Relaxed structures from a DFT study of CH2 adsorbed on fluorinated monoclinic HfO2(-111), with 18.3 F per nm²

They can include metastable forms and reference structures, such as a clean host or a free molecule. Learned potentials proposed many of the starting structures, and made any amorphous part.

A slab (CF48H2Hf36O48), relaxed in r2SCAN+rVV10 with the first 48 atoms held:
135
Lattice="11.8704 0 0 -4.9449 11.0328 0 0 0 28" pbc="T T F"
F 9.338 1.95 5.002
F 3.736 5.632 5
F -1.868 9.308 5
F 6.496 1.331 5.55
F 0.893 5.012 5.549
F 7.156 8.689 5.55
F 2.478 2.905 5.79
F 8.741 6.584 5.793
F 3.136 10.257 5.793
F -0.059 2.375 5.91
F 6.208 6.051 5.912
F 0.603 9.726 5.913
F 7.902 3.656 6.112
F 2.297 7.333 6.113
F -3.308 11.009 6.113
F 10.588 0.273 6.436
F 4.982 3.952 6.436
F -0.624 7.63 6.437
O 4.238 0.622 6.831
Hf 9.644 2.478 6.787
O -1.368 4.301 6.831
Hf 4.039 6.155 6.787
O 4.898 7.978 6.832
Hf -1.566 9.832 6.787
Hf 6.326 0.195 7.047
Hf 0.721 3.875 7.045
Hf 6.986 7.552 7.046
Hf 3.796 2.488 7.232
Hf -1.809 6.166 7.234
Hf 4.457 9.844 7.234
F 8.348 0.873 7.5
F 2.743 4.551 7.499
F -2.862 8.229 7.502
Hf 0.484 0.349 7.714
Hf 6.749 4.027 7.713
Hf 1.143 7.705 7.713
F 1.806 2.053 7.871
O 5.873 2.157 7.941
F 8.072 5.729 7.873
O 0.267 5.835 7.941
F 2.467 9.407 7.875
O 6.533 9.512 7.942
O -0.677 2.062 8.205
O 5.588 5.74 8.205
O -0.017 9.419 8.206
O 8.494 3.226 8.455
O 2.889 6.904 8.455
O -2.716 10.583 8.455
O 3.809 2.924 9.166
O -1.796 6.595 9.189
O 4.478 10.262 9.17
O 6.604 0.197 9.464
O 0.986 3.894 9.489
O 7.274 7.551 9.499
O 0.213 0.249 9.817
O 6.481 3.933 9.816
O 0.868 7.608 9.819
Hf 5.499 1.972 10.082
Hf -0.117 5.664 10.127
Hf 6.173 9.32 10.087
O 4.21 0.422 10.241
Hf -0.288 2.316 10.298
O -1.4 4.098 10.291
Hf 5.978 5.99 10.295
O 4.875 7.773 10.265
Hf 0.373 9.669 10.291
O 9.636 1.672 10.529
Hf 8.529 3.452 10.508
O 4.029 5.365 10.535
Hf 2.924 7.148 10.509
O -1.571 9.044 10.542
Hf -2.675 10.834 10.501
Hf 8.345 0.122 10.705
Hf 2.735 3.816 10.715
Hf -2.842 7.482 10.759
O 1.759 1.864 10.978
O 8.042 5.518 11.005
O 2.429 9.204 10.98
O 7.234 1.884 11.312
O 1.642 5.596 11.341
O -3.951 9.255 11.336
O 4.427 2.861 11.629
O 5.1 10.203 11.638
O -1.193 6.543 11.711
O 6.003 6.223 12.349
O 0.439 9.966 12.333
O -0.253 2.559 12.352
O 2.664 0.083 12.569
O 8.864 3.612 12.601
O 3.312 7.416 12.604
O 3.057 10.982 12.849
F 0.163 0.08 12.914
O 2.376 3.631 12.861
F 6.425 3.729 12.925
O -3.269 7.292 12.949
F 0.812 7.436 12.984
Hf 1.505 1.77 13.089
Hf 7.763 5.402 13.069
Hf 2.157 9.127 13.08
F 5.523 1.253 13.312
F -0.055 4.884 13.34
F 6.197 8.563 13.32
Hf 4.45 3.31 13.567
Hf 5.123 10.635 13.57
Hf 7.558 1.918 13.721
Hf -1.179 7 13.703
Hf -3.654 9.323 13.683
Hf 1.916 5.592 13.785
O -1.589 8.923 13.81
O 9.639 1.46 13.997
Hf -1.391 3.295 14.032
O 4.016 5.175 13.963
Hf 4.862 6.99 14.005
Hf -0.724 10.718 14.002
F -2.291 5.332 14.22
F 3.291 1.833 14.368
F 3.928 9.186 14.375
F 0.361 2.143 14.695
F 6.642 5.822 14.687
F 0.998 9.508 14.679
F -2.928 10.865 14.825
F 8.302 3.38 14.918
F 2.737 7.083 14.916
F 5.744 2.909 15.023
F 6.492 10.178 14.996
F 0.225 6.519 15.054
F 7.346 0.782 15.225
F 1.814 4.43 15.274
F -2.327 7.3 15.608
C -3.519 8.217 15.661
F 4.432 0.058 15.841
F -1.093 3.8 15.828
F 5.227 7.53 15.791
H 7.553 7.567 16.01
H -3.25 8.908 16.462

A slab (CF48H2Hf36O48), relaxed in r2SCAN+rVV10 with the first 48 atoms held:
135
Lattice="11.8704 0 0 -4.9449 11.0328 0 0 0 28" pbc="T T F"
F 9.338 1.95 5.002
F 3.736 5.632 5
F -1.868 9.308 5
F 6.496 1.331 5.55
F 0.893 5.012 5.549
F 7.156 8.689 5.55
F 2.478 2.905 5.79
F 8.741 6.584 5.793
F 3.136 10.257 5.793
F -0.059 2.375 5.91
F 6.208 6.051 5.912
F 0.603 9.726 5.913
F 7.902 3.656 6.112
F 2.297 7.333 6.113
F -3.308 11.009 6.113
F 10.588 0.273 6.436
F 4.982 3.952 6.436
F -0.624 7.63 6.437
O 4.238 0.622 6.831
Hf 9.644 2.478 6.787
O -1.368 4.301 6.831
Hf 4.039 6.155 6.787
O 4.898 7.978 6.832
Hf -1.566 9.832 6.787
Hf 6.326 0.195 7.047
Hf 0.721 3.875 7.045
Hf 6.986 7.552 7.046
Hf 3.796 2.488 7.232
Hf -1.809 6.166 7.234
Hf 4.457 9.844 7.234
F 8.348 0.873 7.5
F 2.743 4.551 7.499
F -2.862 8.229 7.502
Hf 0.484 0.349 7.714
Hf 6.749 4.027 7.713
Hf 1.143 7.705 7.713
F 1.806 2.053 7.871
O 5.873 2.157 7.941
F 8.072 5.729 7.873
O 0.267 5.835 7.941
F 2.467 9.407 7.875
O 6.533 9.512 7.942
O -0.677 2.062 8.205
O 5.588 5.74 8.205
O -0.017 9.419 8.206
O 8.494 3.226 8.455
O 2.889 6.904 8.455
O -2.716 10.583 8.455
O 3.816 2.906 9.168
O -1.794 6.584 9.179
O 4.459 10.258 9.181
O 6.598 0.203 9.496
O 0.995 3.874 9.487
O 7.266 7.566 9.494
O 0.214 0.246 9.812
O 6.482 3.931 9.821
O 0.869 7.606 9.815
Hf 5.513 1.971 10.093
Hf -0.105 5.658 10.122
Hf 6.133 9.341 10.116
O 4.206 0.419 10.3
Hf -0.302 2.306 10.278
O -1.388 4.098 10.28
Hf 5.989 6 10.315
O 4.868 7.775 10.267
Hf 0.367 9.664 10.292
O 9.609 1.691 10.482
Hf 8.527 3.474 10.511
O 4.048 5.36 10.548
Hf 2.929 7.143 10.514
O -1.598 9.041 10.502
Hf -2.679 10.821 10.487
Hf 8.362 0.13 10.749
Hf 2.75 3.806 10.704
Hf -2.847 7.463 10.719
O 1.77 1.835 10.983
O 8.036 5.54 11.005
O 2.401 9.204 10.999
O 1.667 5.57 11.315
O 7.24 1.906 11.363
O -3.987 9.26 11.357
O 4.429 2.85 11.629
O -1.165 6.563 11.678
O 5.114 10.271 11.674
O -0.325 2.409 12.326
O 6.071 6.313 12.369
O 0.333 9.834 12.359
O 8.925 3.737 12.565
O 3.343 7.436 12.593
O -2.401 10.993 12.638
O 2.359 3.575 12.834
F 6.395 3.766 12.931
O -3.18 7.319 12.908
F 0.868 7.357 12.877
O 2.968 10.958 12.87
Hf 1.437 1.748 13.056
Hf 7.791 5.42 13.12
Hf 2.133 9.075 13.082
F -0.014 4.719 13.238
F 0.134 0.008 13.298
F 5.438 1.17 13.292
F 6.059 8.688 13.446
Hf 4.402 3.231 13.57
Hf -1.105 7.186 13.631
Hf -3.609 9.249 13.551
Hf 7.458 1.923 13.743
Hf 4.986 10.669 13.709
Hf 1.915 5.506 13.758
O 9.513 1.558 13.941
O 4.047 5.13 13.874
Hf -1.426 3.344 14.004
Hf 4.86 6.98 14.04
Hf -0.807 10.532 14.028
F -2.229 5.524 14.276
F 3.19 1.753 14.364
F 3.762 9.174 14.439
F 0.785 9.171 14.649
F 0.348 2.246 14.679
F 6.647 5.849 14.717
F 8.181 3.553 14.803
F 0.299 6.354 14.907
F 2.738 6.99 14.89
F 5.748 2.819 15
F -2.708 10.461 14.977
F 7.336 0.742 15.228
F 7.8 8.339 15.177
F 1.913 4.342 15.26
F 5.827 10.517 15.415
O -1.541 7.79 15.688
F 4.622 0.075 15.767
F -1.261 3.767 15.844
F 5.11 7.439 15.856
H -2.984 6.738 16.64
C -2.248 7.547 16.658
H -2.136 8.152 17.562
